Relaxed structures from a DFT study of Ti at the coincidence interface of Mo(110) with bcc Ta(110)

They can include metastable forms and reference structures, such as a clean host or a free molecule. Learned potentials proposed many of the starting structures, and made any amorphous part.

A periodic cell (Mo54Ta32Ti), relaxed in r2SCAN with the first 17 atoms held:
87
Lattice="8.1857 0 0 -2.7286 7.7175 0 -0.6268 1.2572 22.9193" pbc="T T T"
Ta 3.364 1.287 19.558
Ta 6.138 2.074 19.581
Ta 0.764 3.126 19.567
Ta 3.575 4.18 19.581
Ta -1.836 4.964 19.558
Ta 0.819 6.128 19.581
Ta 3.491 6.987 19.611
Ta -2.021 7.843 19.581
Mo 5.173 5.881 21.932
Mo 1.683 8.348 21.932
Mo 3.439 3.192 22.01
Mo 6.141 3.328 22.01
Mo -0.281 5.822 22.01
Mo 2.494 5.797 21.977
Mo -1.053 8.415 22.01
Mo 4.36 8.436 21.977
Mo 0.693 3.268 22.154
Mo 0.416 0.72 1.311
Mo 3.184 0.69 1.3
Mo 5.889 0.717 1.306
Mo -0.531 3.321 1.302
Mo 2.237 3.289 1.308
Mo 4.955 3.298 1.319
Mo -1.411 5.875 1.312
Mo 1.335 5.851 1.311
Mo 4.056 5.864 1.289
Mo 1.331 2.005 3.519
Mo 4.059 2.007 3.522
Mo 6.786 2.005 3.528
Mo 0.419 4.581 3.52
Mo 3.148 4.577 3.527
Mo 5.867 4.583 3.524
Mo -0.496 7.15 3.515
Mo 2.239 7.146 3.529
Mo 4.963 7.152 3.53
Mo -0.498 3.288 5.745
Mo 1.334 5.872 5.744
Mo 0.414 0.72 5.752
Mo 3.15 0.72 5.755
Mo 5.874 0.72 5.758
Mo 2.233 3.295 5.763
Mo 4.966 3.29 5.751
Mo -1.397 5.865 5.765
Mo 4.056 5.868 5.751
Mo 1.335 1.991 7.974
Mo 4.056 1.999 7.977
Mo 6.789 2.013 7.985
Ti 0.415 4.583 7.977
Mo 3.164 4.575 7.98
Mo 5.857 4.586 7.979
Mo 2.233 7.143 7.98
Mo -0.497 7.169 7.963
Mo 4.966 7.154 7.981
Mo 0.436 0.701 10.19
Mo 3.146 0.721 10.188
Mo 5.881 0.715 10.188
Mo -0.485 3.281 10.191
Mo 2.221 3.302 10.186
Mo 4.97 3.302 10.207
Mo -1.395 5.855 10.178
Mo 1.306 5.879 10.195
Mo 4.042 5.871 10.188
Mo 5.798 4.479 12.444
Ta 6.897 1.948 12.472
Ta 1.418 1.996 12.54
Ta 4.119 2.096 12.469
Ta 0.286 4.559 12.508
Ta 3.049 4.665 12.488
Ta 4.995 7.029 12.489
Ta 2.197 7.231 12.528
Ta -0.501 7.134 12.579
Ta -1.851 5.191 14.937
Ta 3.404 1.088 14.978
Ta 6.069 2.185 15.033
Ta 0.714 3.163 15.032
Ta 3.587 3.97 15.041
Ta 0.912 5.983 14.97
Ta 3.558 6.934 15.014
Ta -2.054 8.053 14.97
Ta 7.55 1.195 17.287
Ta 2.093 2.157 17.294
Ta 4.861 3.115 17.269
Ta -0.577 4.092 17.269
Ta 2.165 5.055 17.294
Ta 4.89 6.022 17.268
Ta -0.595 6.981 17.276
Ta 2.113 7.928 17.28

A periodic cell (Mo54Ta32Ti), relaxed in r2SCAN with the first 17 atoms held:
87
Lattice="8.1857 0 0 -2.7286 7.7175 0 -0.6268 1.2572 22.9193" pbc="T T T"
Ta 3.364 1.287 19.558
Ta 6.138 2.074 19.581
Ta 0.764 3.126 19.567
Ta 3.575 4.18 19.581
Ta -1.836 4.964 19.558
Ta 0.819 6.128 19.581
Ta 3.491 6.987 19.611
Ta -2.021 7.843 19.581
Mo 5.173 5.881 21.932
Mo 1.683 8.348 21.932
Mo 3.439 3.192 22.01
Mo 6.141 3.328 22.01
Mo -0.281 5.822 22.01
Mo 2.494 5.797 21.977
Mo -1.053 8.415 22.01
Mo 4.36 8.436 21.977
Mo 0.693 3.268 22.154
Mo 0.417 0.718 1.311
Mo 3.183 0.692 1.3
Mo 5.889 0.718 1.309
Mo -0.53 3.32 1.303
Mo 2.238 3.29 1.305
Mo 4.955 3.299 1.319
Mo -1.409 5.874 1.312
Mo 1.337 5.852 1.311
Mo 4.059 5.865 1.288
Mo 1.329 2.004 3.526
Mo 4.057 2.009 3.522
Mo 6.783 2.004 3.522
Mo 0.423 4.58 3.522
Mo 3.149 4.58 3.533
Mo 5.873 4.58 3.524
Mo -0.49 7.147 3.515
Mo 2.241 7.15 3.522
Mo 4.967 7.151 3.527
Mo 0.423 0.726 5.745
Mo 4.054 5.859 5.745
Mo 3.149 0.721 5.756
Mo 5.878 0.717 5.763
Mo -0.49 3.294 5.752
Mo 2.239 3.293 5.759
Mo 4.965 3.292 5.751
Mo -1.4 5.868 5.765
Mo 1.331 5.862 5.752
Mo 1.323 1.998 7.981
Mo 4.051 2.003 7.978
Mo 6.778 2.021 7.979
Mo 0.421 4.579 7.979
Mo 3.152 4.583 7.986
Mo 5.887 4.565 7.98
Mo -0.471 7.151 7.964
Mo 2.222 7.152 7.974
Ti 4.971 7.15 7.977
Mo 0.442 0.707 10.195
Mo 3.15 0.72 10.188
Mo 5.891 0.709 10.185
Mo -0.479 3.285 10.188
Mo 2.232 3.296 10.189
Mo 4.975 3.3 10.207
Mo -1.408 5.866 10.178
Mo 1.304 5.875 10.192
Mo 4.042 5.867 10.19
Mo 5.808 4.475 12.442
Ta 6.899 1.944 12.486
Ta 1.417 1.993 12.533
Ta 4.121 2.097 12.468
Ta 0.295 4.56 12.502
Ta 3.057 4.667 12.475
Ta 4.999 7.024 12.495
Ta 2.202 7.237 12.538
Ta -0.496 7.132 12.579
Ta -1.851 5.19 14.937
Ta 3.4 1.091 14.979
Ta 6.062 2.184 15.038
Ta 0.707 3.162 15.029
Ta 3.584 3.976 15.037
Ta 0.91 5.984 14.972
Ta 3.556 6.938 15.017
Ta -2.053 8.053 14.968
Ta 7.55 1.196 17.288
Ta 2.092 2.158 17.293
Ta 4.857 3.117 17.269
Ta -0.579 4.092 17.268
Ta 2.164 5.055 17.293
Ta 4.888 6.023 17.268
Ta -0.596 6.981 17.276
Ta 2.112 7.929 17.281

A periodic cell (Mo54Ta32Ti), relaxed in r2SCAN with the first 17 atoms held:
87
Lattice="8.1857 0 0 -2.7286 7.7175 0 -0.6268 1.2572 22.9193" pbc="T T T"
Ta 3.364 1.287 19.558
Ta 6.138 2.074 19.581
Ta 0.764 3.126 19.567
Ta 3.575 4.18 19.581
Ta -1.836 4.964 19.558
Ta 0.819 6.128 19.581
Ta 3.491 6.987 19.611
Ta -2.021 7.843 19.581
Mo 5.173 5.881 21.932
Mo 1.683 8.348 21.932
Mo 3.439 3.192 22.01
Mo 6.141 3.328 22.01
Mo -0.281 5.822 22.01
Mo 2.494 5.797 21.977
Mo -1.053 8.415 22.01
Mo 4.36 8.436 21.977
Mo 0.693 3.268 22.154
Mo 0.416 0.718 1.31
Mo 3.182 0.69 1.299
Mo 5.888 0.716 1.311
Mo -0.533 3.32 1.304
Mo 2.238 3.287 1.31
Mo 4.954 3.297 1.314
Mo -1.41 5.874 1.313
Mo 1.336 5.851 1.31
Mo 4.059 5.863 1.289
Mo 1.325 2.004 3.519
Mo 4.056 2.004 3.527
Mo 6.783 2.002 3.525
Mo 0.422 4.577 3.52
Mo 3.147 4.575 3.53
Mo 5.869 4.581 3.531
Mo -0.494 7.146 3.515
Mo 2.242 7.144 3.522
Mo 4.962 7.15 3.527
Mo 3.152 0.722 5.747
Mo -1.406 5.855 5.745
Mo 0.419 0.714 5.765
Mo 5.872 0.718 5.753
Mo -0.498 3.29 5.753
Mo 2.238 3.29 5.753
Mo 4.965 3.288 5.757
Mo 1.325 5.863 5.763
Mo 4.056 5.859 5.752
Mo 1.317 2.017 7.975
Mo 4.045 1.988 7.98
Mo 6.779 2.002 7.985
Mo 0.422 4.561 7.976
Mo 3.147 4.569 7.985
Mo 5.88 4.585 7.988
Ti -0.491 7.148 7.964
Mo 2.254 7.143 7.974
Mo 4.95 7.148 7.978
Mo 0.441 0.691 10.183
Mo 3.147 0.718 10.19
Mo 5.879 0.709 10.194
Mo -0.483 3.278 10.189
Mo 2.227 3.29 10.195
Mo 4.969 3.294 10.204
Mo -1.409 5.848 10.191
Mo 1.294 5.874 10.185
Mo 4.039 5.866 10.189
Mo 5.801 4.472 12.435
Ta 6.895 1.937 12.478
Ta 1.415 1.99 12.541
Ta 4.119 2.092 12.468
Ta 0.288 4.555 12.51
Ta 3.049 4.659 12.48
Ta 4.996 7.021 12.497
Ta 2.198 7.229 12.536
Ta -0.5 7.129 12.58
Ta -1.849 5.195 14.934
Ta 3.404 1.091 14.978
Ta 6.069 2.19 15.035
Ta 0.717 3.164 15.034
Ta 3.588 3.977 15.039
Ta 0.913 5.984 14.97
Ta 3.557 6.942 15.018
Ta -2.054 8.055 14.969
Ta 7.551 1.198 17.288
Ta 2.094 2.159 17.294
Ta 4.86 3.118 17.268
Ta -0.578 4.094 17.268
Ta 2.166 5.056 17.294
Ta 4.89 6.024 17.267
Ta -0.595 6.981 17.276
Ta 2.114 7.93 17.28

A periodic cell (Mo54Ta32Ti), relaxed in r2SCAN with the first 17 atoms held:
87
Lattice="8.1857 0 0 -2.7286 7.7175 0 -0.6268 1.2572 22.9193" pbc="T T T"
Ta 3.364 1.287 19.558
Ta 6.138 2.074 19.581
Ta 0.764 3.126 19.567
Ta 3.575 4.18 19.581
Ta -1.836 4.964 19.558
Ta 0.819 6.128 19.581
Ta 3.491 6.987 19.611
Ta -2.021 7.843 19.581
Mo 5.173 5.881 21.932
Mo 1.683 8.348 21.932
Mo 3.439 3.192 22.01
Mo 6.141 3.328 22.01
Mo -0.281 5.822 22.01
Mo 2.494 5.797 21.977
Mo -1.053 8.415 22.01
Mo 4.36 8.436 21.977
Mo 0.693 3.268 22.154
Mo 0.418 0.717 1.312
Mo 3.184 0.69 1.296
Mo 5.889 0.717 1.31
Mo -0.53 3.32 1.301
Mo 2.238 3.289 1.309
Mo 4.955 3.298 1.319
Mo -1.41 5.873 1.313
Mo 1.334 5.852 1.313
Mo 4.057 5.863 1.288
Mo 1.331 2.003 3.521
Mo 4.059 2.007 3.526
Mo 6.788 2.002 3.522
Mo 0.423 4.577 3.519
Mo 3.146 4.579 3.527
Mo 5.869 4.579 3.523
Mo -0.495 7.145 3.523
Mo 2.24 7.148 3.525
Mo 4.963 7.15 3.527
Mo 4.963 3.285 5.748
Mo -1.394 5.87 5.747
Mo 0.419 0.72 5.752
Mo 3.149 0.718 5.761
Mo 5.873 0.716 5.752
Mo -0.496 3.294 5.763
Mo 2.237 3.29 5.753
Mo 1.329 5.865 5.751
Mo 4.06 5.862 5.763
Mo 1.331 2.001 7.979
Mo 4.057 2.005 7.979
Mo 6.793 1.986 7.98
Mo 0.431 4.577 7.978
Mo 3.126 4.576 7.98
Ti 5.875 4.579 7.981
Mo -0.495 7.142 7.969
Mo 2.234 7.15 7.978
Mo 4.962 7.162 7.978
Mo 0.434 0.698 10.19
Mo 3.147 0.717 10.183
Mo 5.881 0.711 10.195
Mo -0.487 3.285 10.178
Mo 2.227 3.291 10.195
Mo 4.969 3.295 10.209
Mo -1.4 5.862 10.192
Mo 1.303 5.871 10.191
Mo 4.047 5.863 10.178
Mo 5.799 4.469 12.441
Ta 6.899 1.937 12.484
Ta 1.415 1.99 12.533
Ta 4.119 2.092 12.468
Ta 0.287 4.553 12.508
Ta 3.047 4.662 12.486
Ta 4.994 7.019 12.496
Ta 2.198 7.229 12.53
Ta -0.501 7.128 12.569
Ta -1.85 5.193 14.935
Ta 3.402 1.087 14.978
Ta 6.064 2.188 15.037
Ta 0.713 3.162 15.032
Ta 3.588 3.972 15.04
Ta 0.912 5.982 14.97
Ta 3.556 6.938 15.017
Ta -2.054 8.054 14.968
Ta 7.55 1.196 17.287
Ta 2.092 2.158 17.294
Ta 4.86 3.117 17.27
Ta -0.577 4.094 17.269
Ta 2.165 5.055 17.294
Ta 4.891 6.023 17.269
Ta -0.595 6.981 17.275
Ta 2.113 7.929 17.28

A periodic cell (Mo54Ta32Ti), relaxed in r2SCAN with the first 17 atoms held:
87
Lattice="8.1857 0 0 -2.7286 7.7175 0 -0.6268 1.2572 22.9193" pbc="T T T"
Ta 3.364 1.287 19.558
Ta 6.138 2.074 19.581
Ta 0.764 3.126 19.567
Ta 3.575 4.18 19.581
Ta -1.836 4.964 19.558
Ta 0.819 6.128 19.581
Ta 3.491 6.987 19.611
Ta -2.021 7.843 19.581
Mo 5.173 5.881 21.932
Mo 1.683 8.348 21.932
Mo 3.439 3.192 22.01
Mo 6.141 3.328 22.01
Mo -0.281 5.822 22.01
Mo 2.494 5.797 21.977
Mo -1.053 8.415 22.01
Mo 4.36 8.436 21.977
Mo 0.693 3.268 22.154
Mo 0.418 0.72 1.308
Mo 3.184 0.693 1.3
Mo 5.89 0.717 1.31
Mo -0.53 3.322 1.303
Mo 2.238 3.291 1.309
Mo 4.956 3.299 1.317
Mo -1.411 5.876 1.313
Mo 1.336 5.853 1.31
Mo 4.057 5.864 1.288
Mo 1.331 2.008 3.526
Mo 4.062 2.008 3.519
Mo 6.788 2.004 3.525
Mo 0.42 4.584 3.52
Mo 3.148 4.58 3.527
Mo 5.871 4.58 3.523
Mo -0.493 7.151 3.518
Mo 2.24 7.15 3.523
Mo 4.965 7.151 3.534
Mo 2.235 3.29 5.747
Mo 4.063 5.873 5.746
Mo 0.418 0.722 5.758
Mo 3.147 0.72 5.755
Mo 5.878 0.722 5.752
Mo -0.491 3.294 5.752
Mo 4.965 3.296 5.762
Mo -1.398 5.871 5.754
Mo 1.334 5.865 5.762
Mo 1.335 2.018 7.981
Mo 4.063 1.989 7.974
Mo 6.79 2.006 7.983
Mo 0.401 4.587 7.977
Ti 3.147 4.581 7.979
Mo 5.897 4.582 7.98
Mo 4.967 7.147 7.983
Mo -0.489 7.158 7.967
Mo 2.232 7.169 7.975
Mo 0.437 0.702 10.184
Mo 3.148 0.721 10.189
Mo 5.881 0.717 10.195
Mo -0.481 3.287 10.188
Mo 2.225 3.293 10.198
Mo 4.964 3.309 10.196
Mo -1.401 5.862 10.188
Mo 1.311 5.871 10.184
Mo 4.046 5.879 10.189
Mo 5.802 4.474 12.44
Ta 6.897 1.946 12.472
Ta 1.416 1.998 12.532
Ta 4.12 2.099 12.474
Ta 0.289 4.563 12.511
Ta 3.05 4.668 12.485
Ta 4.996 7.027 12.489
Ta 2.199 7.237 12.539
Ta -0.498 7.136 12.573
Ta -1.851 5.192 14.935
Ta 3.402 1.088 14.978
Ta 6.066 2.185 15.033
Ta 0.712 3.162 15.032
Ta 3.586 3.971 15.039
Ta 0.911 5.982 14.973
Ta 3.558 6.935 15.018
Ta -2.054 8.053 14.969
Ta 7.549 1.196 17.287
Ta 2.091 2.158 17.294
Ta 4.859 3.116 17.268
Ta -0.578 4.093 17.269
Ta 2.165 5.054 17.295
Ta 4.889 6.022 17.268
Ta -0.596 6.98 17.276
Ta 2.112 7.928 17.282

A periodic cell (Mo54Ta32Ti), relaxed in r2SCAN with the first 17 atoms held:
87
Lattice="8.1857 0 0 -2.7286 7.7175 0 -0.6268 1.2572 22.9193" pbc="T T T"
Ta 3.364 1.287 19.558
Ta 6.138 2.074 19.581
Ta 0.764 3.126 19.567
Ta 3.575 4.18 19.581
Ta -1.836 4.964 19.558
Ta 0.819 6.128 19.581
Ta 3.491 6.987 19.611
Ta -2.021 7.843 19.581
Mo 5.173 5.881 21.932
Mo 1.683 8.348 21.932
Mo 3.439 3.192 22.01
Mo 6.141 3.328 22.01
Mo -0.281 5.822 22.01
Mo 2.494 5.797 21.977
Mo -1.053 8.415 22.01
Mo 4.36 8.436 21.977
Mo 0.693 3.268 22.154
Mo 0.419 0.72 1.31
Mo 3.185 0.691 1.3
Mo 5.89 0.719 1.31
Mo -0.531 3.321 1.302
Mo 2.237 3.291 1.31
Mo 4.955 3.299 1.317
Mo -1.409 5.874 1.314
Mo 1.337 5.853 1.308
Mo 4.058 5.866 1.29
Mo 1.332 2.004 3.519
Mo 4.058 2.011 3.519
Mo 6.787 2.004 3.522
Mo 0.42 4.581 3.526
Mo 3.146 4.58 3.53
Mo 5.868 4.583 3.523
Mo -0.489 7.149 3.518
Mo 2.244 7.15 3.529
Mo 4.97 7.151 3.527
Mo 5.873 0.715 5.747
Mo -0.488 3.301 5.747
Mo 0.417 0.723 5.763
Mo 3.151 0.717 5.756
Mo 2.239 3.297 5.753
Mo 4.971 3.291 5.762
Mo -1.394 5.869 5.754
Mo 1.332 5.866 5.756
Mo 4.056 5.866 5.752
Mo 1.348 2.005 7.976
Mo 4.038 2.005 7.974
Ti 6.789 2.007 7.979
Mo 0.414 4.576 7.982
Mo 3.145 4.58 7.985
Mo 5.871 4.599 7.98
Mo 4.98 7.136 7.978
Mo -0.483 7.152 7.967
Mo 2.246 7.159 7.981
Mo 0.432 0.706 10.182
Mo 3.15 0.72 10.189
Mo 5.881 0.709 10.197
Mo -0.473 3.289 10.19
Mo 2.233 3.295 10.195
Mo 4.982 3.295 10.197
Mo -1.4 5.861 10.188
Mo 1.306 5.875 10.186
Mo 4.047 5.871 10.188
Mo 5.803 4.474 12.441
Ta 6.902 1.942 12.482
Ta 1.421 1.994 12.543
Ta 4.123 2.097 12.473
Ta 0.294 4.559 12.501
Ta 3.056 4.665 12.475
Ta 5.002 7.025 12.497
Ta 2.204 7.234 12.528
Ta -0.495 7.134 12.573
Ta -1.85 5.192 14.934
Ta 3.4 1.089 14.978
Ta 6.062 2.186 15.036
Ta 0.706 3.163 15.033
Ta 3.583 3.973 15.036
Ta 0.911 5.983 14.97
Ta 3.556 6.938 15.016
Ta -2.056 8.053 14.971
Ta 7.548 1.196 17.288
Ta 2.091 2.157 17.295
Ta 4.858 3.116 17.269
Ta -0.579 4.093 17.269
Ta 2.165 5.054 17.294
Ta 4.889 6.022 17.268
Ta -0.596 6.981 17.276
Ta 2.113 7.928 17.28

A periodic cell (Mo54Ta32Ti), relaxed in r2SCAN with the first 17 atoms held:
87
Lattice="8.1857 0 0 -2.7286 7.7175 0 -0.6268 1.2572 22.9193" pbc="T T T"
Ta 3.364 1.287 19.558
Ta 6.138 2.074 19.581
Ta 0.764 3.126 19.567
Ta 3.575 4.18 19.581
Ta -1.836 4.964 19.558
Ta 0.819 6.128 19.581
Ta 3.491 6.987 19.611
Ta -2.021 7.843 19.581
Mo 5.173 5.881 21.932
Mo 1.683 8.348 21.932
Mo 3.439 3.192 22.01
Mo 6.141 3.328 22.01
Mo -0.281 5.822 22.01
Mo 2.494 5.797 21.977
Mo -1.053 8.415 22.01
Mo 4.36 8.436 21.977
Mo 0.693 3.268 22.154
Mo 0.419 0.72 1.311
Mo 3.186 0.691 1.298
Mo 5.891 0.718 1.31
Mo -0.531 3.322 1.301
Mo 2.238 3.29 1.309
Mo 4.955 3.299 1.319
Mo -1.41 5.876 1.314
Mo 1.337 5.852 1.312
Mo 4.059 5.865 1.285
Mo 1.332 2.006 3.52
Mo 4.061 2.007 3.52
Mo 6.786 2.006 3.522
Mo 0.42 4.582 3.52
Mo 3.148 4.578 3.534
Mo 5.869 4.583 3.526
Mo -0.488 7.149 3.516
Mo 2.246 7.148 3.525
Mo 4.97 7.154 3.535
Mo 0.415 0.714 5.746
Mo 2.244 3.301 5.745
Mo 3.149 0.721 5.767
Mo 5.878 0.718 5.752
Mo -0.487 3.293 5.763
Mo 4.969 3.294 5.751
Mo -1.398 5.867 5.755
Mo 1.335 5.867 5.751
Mo 4.06 5.866 5.757
Ti 1.333 2.007 7.974
Mo 4.076 2.001 7.973
Mo 6.771 2.009 7.98
Mo 0.413 4.599 7.976
Mo 3.146 4.569 7.986
Mo 5.878 4.586 7.985
Mo -0.477 7.141 7.965
Mo 2.245 7.149 7.979
Mo 4.979 7.16 7.984
Mo 0.437 0.696 10.195
Mo 3.143 0.726 10.181
Mo 5.885 0.715 10.195
Mo -0.469 3.279 10.179
Mo 2.237 3.299 10.198
Mo 4.977 3.3 10.207
Mo -1.398 5.859 10.188
Mo 1.307 5.875 10.192
Mo 4.047 5.872 10.182
Mo 5.808 4.476 12.434
Ta 6.903 1.944 12.486
Ta 1.424 1.997 12.542
Ta 4.126 2.095 12.475
Ta 0.294 4.56 12.509
Ta 3.058 4.663 12.474
Ta 5.002 7.028 12.489
Ta 2.205 7.232 12.531
Ta -0.493 7.135 12.58
Ta -1.855 5.191 14.936
Ta 3.402 1.09 14.979
Ta 6.062 2.187 15.037
Ta 0.706 3.161 15.034
Ta 3.577 3.972 15.037
Ta 0.909 5.984 14.973
Ta 3.556 6.939 15.016
Ta -2.054 8.051 14.969
Ta 7.549 1.195 17.288
Ta 2.091 2.158 17.295
Ta 4.857 3.116 17.268
Ta -0.58 4.093 17.268
Ta 2.164 5.054 17.294
Ta 4.889 6.022 17.267
Ta -0.597 6.98 17.277
Ta 2.113 7.928 17.28

A periodic cell (Mo54Ta32Ti), relaxed in r2SCAN with the first 17 atoms held:
87
Lattice="8.1857 0 0 -2.7286 7.7175 0 -0.6268 1.2572 22.9193" pbc="T T T"
Ta 3.364 1.287 19.558
Ta 6.138 2.074 19.581
Ta 0.764 3.126 19.567
Ta 3.575 4.18 19.581
Ta -1.836 4.964 19.558
Ta 0.819 6.128 19.581
Ta 3.491 6.987 19.611
Ta -2.021 7.843 19.581
Mo 5.173 5.881 21.932
Mo 1.683 8.348 21.932
Mo 3.439 3.192 22.01
Mo 6.141 3.328 22.01
Mo -0.281 5.822 22.01
Mo 2.494 5.797 21.977
Mo -1.053 8.415 22.01
Mo 4.36 8.436 21.977
Mo 0.693 3.268 22.154
Mo 0.43 0.737 1.312
Mo 3.196 0.711 1.297
Mo 5.902 0.738 1.31
Mo -0.519 3.34 1.301
Mo 2.249 3.308 1.309
Mo 4.967 3.318 1.317
Mo -1.396 5.893 1.315
Mo 1.35 5.871 1.311
Mo 4.072 5.883 1.286
Mo 1.35 2.036 3.516
Mo 4.079 2.04 3.52
Mo 6.806 2.035 3.524
Mo 0.442 4.611 3.522
Mo 3.168 4.61 3.528
Mo 5.891 4.613 3.525
Mo -0.471 7.18 3.518
Mo 2.263 7.179 3.519
Mo 4.987 7.183 3.53
Mo 0.449 0.766 5.758
Mo 3.18 0.765 5.754
Mo 5.905 0.767 5.757
Mo -0.46 3.34 5.754
Mo 2.27 3.339 5.758
Mo 4.997 3.338 5.755
Mo -1.368 5.913 5.757
Mo 1.36 5.912 5.756
Mo 4.087 5.912 5.753
Mo 1.372 2.062 7.982
Mo 4.096 2.063 7.981
Mo 6.826 2.062 7.982
Mo 0.461 4.637 7.978
Mo 3.183 4.637 7.983
Mo 5.916 4.64 7.98
Mo -0.451 7.209 7.974
Mo 2.274 7.212 7.981
Mo 5.005 7.214 7.98
Mo 0.488 0.781 10.189
Mo 3.201 0.798 10.197
Mo 5.923 0.804 10.191
Mo -0.419 3.358 10.199
Mo 2.296 3.367 10.192
Mo 5.017 3.368 10.191
Mo -1.35 5.936 10.174
Mo 1.359 5.952 10.191
Mo 4.089 5.956 10.198
Ti 5.889 4.61 12.334
Ta 6.981 2.068 12.493
Ta 4.205 2.219 12.523
Ta 0.423 4.635 12.478
Ta 3.132 4.786 12.497
Ta 5.019 7.183 12.463
Ta 1.506 2.067 12.557
Ta -0.457 7.194 12.572
Ta 2.237 7.345 12.556
Ta 3.393 1.076 14.984
Ta 0.624 3.142 15.023
Ta -1.907 5.098 14.957
Ta 0.871 5.983 14.977
Ta 3.575 6.841 15.008
Ta -2.037 8.006 14.976
Ta 6.049 2.066 15.051
Ta 3.489 3.916 15.054
Ta 7.543 1.16 17.286
Ta 2.072 2.141 17.297
Ta 4.841 3.087 17.284
Ta -0.609 4.072 17.264
Ta 2.139 5.036 17.291
Ta 4.885 5.982 17.265
Ta -0.611 6.96 17.282
Ta 2.106 7.904 17.283

A periodic cell (Mo54Ta32Ti), relaxed in r2SCAN with the first 17 atoms held:
87
Lattice="8.1857 0 0 -2.7286 7.7175 0 -0.6268 1.2572 22.9193" pbc="T T T"
Ta 3.364 1.287 19.558
Ta 6.138 2.074 19.581
Ta 0.764 3.126 19.567
Ta 3.575 4.18 19.581
Ta -1.836 4.964 19.558
Ta 0.819 6.128 19.581
Ta 3.491 6.987 19.611
Ta -2.021 7.843 19.581
Mo 5.173 5.881 21.932
Mo 1.683 8.348 21.932
Mo 3.439 3.192 22.01
Mo 6.141 3.328 22.01
Mo -0.281 5.822 22.01
Mo 2.494 5.797 21.977
Mo -1.053 8.415 22.01
Mo 4.36 8.436 21.977
Mo 0.693 3.268 22.154
Mo 0.419 0.719 1.312
Mo 3.184 0.692 1.299
Mo 5.891 0.717 1.309
Mo -0.532 3.322 1.303
Mo 2.237 3.291 1.308
Mo 4.954 3.297 1.318
Mo -1.41 5.874 1.309
Mo 1.336 5.854 1.313
Mo 4.059 5.864 1.289
Mo 1.328 2.008 3.518
Mo 4.06 2.01 3.519
Mo 6.788 2.003 3.522
Mo 0.42 4.583 3.522
Mo 3.146 4.58 3.527
Mo 5.869 4.581 3.53
Mo 2.245 7.148 3.522
Mo -0.489 7.152 3.523
Mo 4.969 7.151 3.53
Mo 3.145 0.713 5.746
Mo 4.972 3.299 5.744
Mo 0.419 0.72 5.753
Mo 5.874 0.723 5.763
Mo -0.492 3.298 5.753
Mo 2.242 3.293 5.764
Mo -1.398 5.867 5.759
Mo 1.33 5.865 5.751
Mo 4.061 5.869 5.752
Mo 1.315 2.011 7.975
Ti 4.056 2.004 7.972
Mo 6.806 2.007 7.98
Mo 0.417 4.587 7.981
Mo 3.142 4.596 7.982
Mo 5.875 4.579 7.985
Mo 2.248 7.139 7.975
Mo -0.479 7.165 7.968
Mo 4.976 7.153 7.981
Mo 0.439 0.705 10.189
Mo 3.146 0.717 10.194
Mo 5.877 0.724 10.185
Mo -0.475 3.288 10.189
Mo 2.241 3.293 10.186
Mo 4.977 3.306 10.21
Mo -1.401 5.861 10.182
Mo 1.308 5.878 10.192
Mo 4.046 5.876 10.188
Mo 5.809 4.485 12.433
Ta 1.424 2.003 12.541
Ta 6.905 1.952 12.484
Ta 4.128 2.107 12.476
Ta 0.298 4.567 12.501
Ta 3.058 4.674 12.486
Ta 5.003 7.035 12.488
Ta 2.206 7.242 12.537
Ta -0.491 7.143 12.57
Ta -1.85 5.194 14.937
Ta 3.402 1.089 14.978
Ta 6.064 2.185 15.037
Ta 0.709 3.165 15.031
Ta 3.585 3.972 15.041
Ta 0.914 5.984 14.97
Ta 3.56 6.937 15.016
Ta -2.055 8.056 14.968
Ta 7.55 1.196 17.288
Ta 2.091 2.157 17.294
Ta 4.858 3.115 17.27
Ta -0.579 4.093 17.268
Ta 2.165 5.055 17.294
Ta 4.889 6.021 17.268
Ta -0.597 6.98 17.275
Ta 2.112 7.928 17.281
